Relaxed surfaces of CdCa4SbBi9O30 (P3)

Miller indices refer to the conventional cell with roughly a = 5.4 Å, c = 24.6 Å. A slab's termination, or an adsorbate's site, needn't be the most stable one. Unless it was free, the lattice is the bulk crystal's, which may come from another functional.

A (0001) slab (36 Bi, 16 Ca, 4 Cd, 120 O and 4 Sb atoms), relaxed in r2SCAN with the first 94 atoms held:
180
Lattice="5.4407 0 0 0 9.4235 0 0 0 64.2964" pbc="T T F"
Bi 2.72 1.571 19.762
Bi 0 3.141 19.761
Bi 0 6.282 19.762
Bi 2.72 7.853 19.761
O 3.481 0 20.889
O 0.98 1.698 20.889
O 3.7 3.014 20.889
O 0.76 4.712 20.889
O 3.7 6.409 20.889
O 0.98 7.726 20.889
Ca 0 0 22.26
Ca 2.72 4.712 22.26
O 1.961 0 23.628
O 4.461 1.698 23.628
O 1.74 3.014 23.628
O 4.681 4.711 23.628
O 1.74 6.41 23.628
O 4.46 7.726 23.628
Bi 2.72 1.571 24.756
Bi 0 3.141 24.757
Bi 0 6.282 24.756
Bi 2.72 7.853 24.757
O 3.482 0 25.883
O 0.98 1.696 25.883
O 3.7 3.015 25.883
O 0.761 4.712 25.883
O 3.7 6.408 25.883
O 0.979 7.727 25.883
Ca 0 0 27.256
Ca 2.72 4.712 27.256
O 4.46 1.707 28.618
O 1.732 3.009 28.618
O 4.689 4.707 28.618
O 1.74 6.419 28.618
O 4.453 7.721 28.618
O 1.969 9.419 28.618
Bi 2.72 1.571 29.74
Bi 0 6.282 29.74
Bi 0 3.141 29.758
Bi 2.72 7.853 29.758
O 3.511 0.006 30.86
O 0.97 1.668 30.86
O 3.68 3.038 30.86
O 0.791 4.717 30.86
O 3.69 6.38 30.86
O 0.96 7.75 30.86
Cd 0 0 32.148
Cd 2.72 4.712 32.148
O 4.516 1.738 33.405
O 1.677 3.041 33.405
O 4.688 4.644 33.405
O 1.795 6.45 33.405
O 4.398 7.753 33.405
O 1.968 9.356 33.405
Bi 2.72 1.571 34.467
Sb 0 3.141 34.478
Bi 0 6.282 34.467
Sb 2.72 7.853 34.478
O 0.947 1.767 35.557
O 3.777 3.008 35.557
O 0.717 4.649 35.557
O 3.668 6.478 35.557
O 1.056 7.72 35.557
O 3.437 9.361 35.557
Ca 0 0 36.902
Ca 2.72 4.712 36.902
O 1.956 0.003 38.278
O 4.46 1.692 38.278
O 1.745 3.016 38.278
O 4.676 4.715 38.278
O 1.739 6.404 38.278
O 4.466 7.728 38.278
Bi 2.72 1.571 39.41
Bi 0 3.141 39.399
Bi 0 6.282 39.41
Bi 2.72 7.853 39.399
O 0.979 1.7 40.532
O 3.703 3.014 40.532
O 0.759 4.709 40.532
O 3.699 6.412 40.532
O 0.983 7.726 40.532
O 3.479 9.421 40.532
Ca 0 0 41.902
Ca 2.72 4.712 41.902
O 1.96 0 43.271
O 4.46 1.698 43.271
O 1.74 3.014 43.271
O 4.681 4.712 43.271
O 1.74 6.409 43.271
O 4.461 7.726 43.271
Bi 2.72 1.571 44.4
Bi 0 3.141 44.399
Bi 0 6.282 44.4
Bi 2.72 7.853 44.399
Cd 0.024 0.006 8.119
O 1.708 6.603 8.432
O 4.335 7.67 8.422
O 2.118 9.383 8.421
O 4.449 1.828 8.473
O 1.598 2.898 8.487
O 4.752 4.623 8.52
Bi 2.701 1.624 9.645
Sb 0.011 3.168 9.622
Bi 0.018 6.233 9.56
Sb 2.705 7.828 9.585
O 3.508 9.353 10.633
O 0.866 1.676 10.711
O 3.661 6.484 10.694
O 1.007 7.82 10.658
O 3.792 3.028 10.757
O 0.776 4.633 10.759
Ca 2.738 4.737 12.089
Ca 5.425 9.401 12.127
O 1.96 0.003 13.488
O 4.467 1.678 13.499
O 1.755 3.025 13.489
O 4.665 4.717 13.502
O 1.736 6.409 13.493
O 4.461 7.724 13.501
Bi 0.004 3.141 14.642
Bi 2.723 1.573 14.66
Bi 5.439 6.28 14.668
Bi 2.716 7.853 14.658
O 0.975 1.691 15.813
O 3.705 3.022 15.816
O 0.773 4.707 15.816
O 3.69 6.402 15.823
O 0.972 7.738 15.82
O 3.486 9.422 15.82
Ca 5.439 0.004 17.208
Ca 2.722 4.708 17.207
O 1.945 0 18.601
O 4.467 1.686 18.601
O 1.747 3.026 18.6
O 4.666 4.712 18.601
O 1.748 6.395 18.601
O 4.469 7.74 18.601
O 3.495 0 45.56
O 0.973 1.685 45.56
O 3.693 3.027 45.56
O 0.775 4.712 45.56
O 3.693 6.397 45.56
O 0.973 7.739 45.56
Ca 5.439 0 46.953
Ca 2.722 4.712 46.953
O 1.945 0 48.343
O 4.465 1.689 48.342
O 1.746 3.025 48.343
O 4.674 4.712 48.341
O 1.746 6.399 48.343
O 4.465 7.734 48.342
Bi 2.719 1.57 49.503
Bi 0.001 3.141 49.503
Bi 0.001 6.283 49.503
Bi 2.719 7.853 49.503
O 3.491 0 50.658
O 0.978 1.696 50.672
O 3.697 3.021 50.661
O 0.757 4.712 50.677
O 3.697 6.403 50.661
O 0.978 7.728 50.672
Ca 2.742 4.712 52.038
Ca 5.42 0 52.06
O 1.907 0 53.41
O 4.449 1.71 53.429
O 4.449 7.714 53.43
O 1.811 3.119 53.515
O 1.811 6.304 53.516
O 4.609 4.712 53.557
Bi 2.709 1.533 54.625
Bi 0.015 3.1 54.615
Bi 0.015 6.324 54.615
Bi 2.71 7.891 54.625
O 3.482 0 55.735
O 1.048 1.808 55.815
O 3.759 2.928 55.849
O 3.759 6.496 55.849
O 1.048 7.616 55.815
O 0.606 4.712 55.881
Cd 2.692 4.712 56.184
